Relaxed surfaces of Sn2Nb (I4/mcm)

Miller indices refer to the conventional cell with roughly a = 6.8 Å, c = 5.6 Å. A slab's termination, or an adsorbate's site, needn't be the most stable one. Unless it was free, the lattice is the bulk crystal's, which may come from another functional.

A (110) slab (4 Nb and 8 Sn atoms), relaxed in RPBE with the first 5 atoms held:
12
Lattice="5.6272 0 0 -2.8136 4.9811 0 0 0 23.14" pbc="T T F"
Sn 2.814 0.888 10.769
Sn 2.814 4.093 10.769
Sn 0 2.491 12.371
Nb 1.407 0 13.259
Nb 4.22 0 13.259
Sn 2.814 2.491 7.316
Nb 1.407 0 8.329
Nb 4.22 0 8.329
Sn 0 2.491 8.446
Sn 2.814 2.491 13.978
Sn 0 0.847 15.783
Sn 0 4.134 15.783

A (110) slab (4 Nb and 8 Sn atoms), relaxed in RPBE with the first 6 atoms held:
12
Lattice="5.6272 0 0 -2.8136 4.9811 0 0 0 23.14" pbc="T T F"
Sn 2.814 2.491 6.066
Nb 1.407 0 7.079
Nb 4.22 0 7.079
Sn 0 2.491 7.196
Sn 2.814 0.888 9.519
Sn 2.814 4.093 9.519
Sn 0 2.491 11.5
Nb 1.407 0 12.034
Nb 4.22 0 12.034
Sn 2.814 2.491 12.818
Sn 0 0.837 14.622
Sn 0 4.144 14.622

A (110) slab with H added as an adsorbate (1 H, 12 Nb and 24 Sn atoms), relaxed in RPBE with the first 18 atoms held:
37
Lattice="-8.4408 4.9811 0 -8.4408 -4.9811 0 0 0 23.14" pbc="T T F"
Sn -8.441 -4.134 6.107
Sn -14.068 -0.847 6.107
Sn -8.441 -0.847 6.107
Sn -2.814 -0.847 6.107
Sn -11.254 0.847 6.107
Sn -5.627 0.847 6.107
Sn -11.254 -2.491 7.912
Sn -5.627 -2.491 7.912
Sn -8.441 2.491 7.912
Nb -15.475 0 8.631
Nb -12.661 0 8.631
Nb -9.848 0 8.631
Nb -7.034 0 8.631
Nb -4.22 0 8.631
Nb -1.407 0 8.631
Sn -8.441 -2.491 9.519
Sn -11.254 2.491 9.519
Sn -5.627 2.491 9.519
Sn -11.2 -0.652 11.15
Sn -5.68 -0.636 11.152
Sn -14.126 0.596 11.187
Sn -2.754 0.611 11.186
Sn -8.443 1.008 11.151
Sn -8.443 3.96 11.181
Sn -8.44 -2.482 12.653
Nb -12.643 -0.008 13.604
Nb -9.848 -0.031 13.58
Nb -7.036 -0.029 13.582
Nb -4.24 -0.005 13.604
Nb -15.52 -0.009 13.663
Nb -1.362 -0.009 13.661
Sn -11.289 2.489 13.678
Sn -5.598 2.488 13.722
Sn -11.107 -2.497 14.509
Sn -5.771 -2.496 14.506
Sn -8.448 2.413 14.577
H -8.442 -4.282 14.85

A (110) slab (12 Nb and 24 Sn atoms), relaxed in RPBE with the first 18 atoms held:
36
Lattice="-8.4408 4.9811 0 -8.4408 -4.9811 0 0 0 23.14" pbc="T T F"
Sn -8.441 -4.134 6.107
Sn -14.068 -0.847 6.107
Sn -8.441 -0.847 6.107
Sn -2.814 -0.847 6.107
Sn -11.254 0.847 6.107
Sn -5.627 0.847 6.107
Sn -11.254 -2.491 7.912
Sn -5.627 -2.491 7.912
Sn -8.441 2.491 7.912
Nb -15.475 0 8.631
Nb -12.661 0 8.631
Nb -9.848 0 8.631
Nb -7.034 0 8.631
Nb -4.22 0 8.631
Nb -1.407 0 8.631
Sn -8.441 -2.491 9.519
Sn -11.254 2.491 9.519
Sn -5.627 2.491 9.519
Sn -11.203 -0.649 11.169
Sn -5.679 -0.625 11.173
Sn -14.122 0.623 11.173
Sn -2.76 0.648 11.169
Sn -8.443 1.011 11.157
Sn -8.444 3.961 11.159
Sn -8.436 -2.491 13.081
Nb -15.481 -0.004 13.599
Nb -12.663 -0.003 13.621
Nb -9.845 0.002 13.592
Nb -7.041 0.005 13.598
Nb -4.221 0.003 13.621
Nb -1.406 -0.002 13.593
Sn -11.286 2.49 13.718
Sn -5.605 2.49 13.792
Sn -5.723 -2.491 14.55
Sn -11.152 -2.491 14.552
Sn -8.454 2.49 14.6
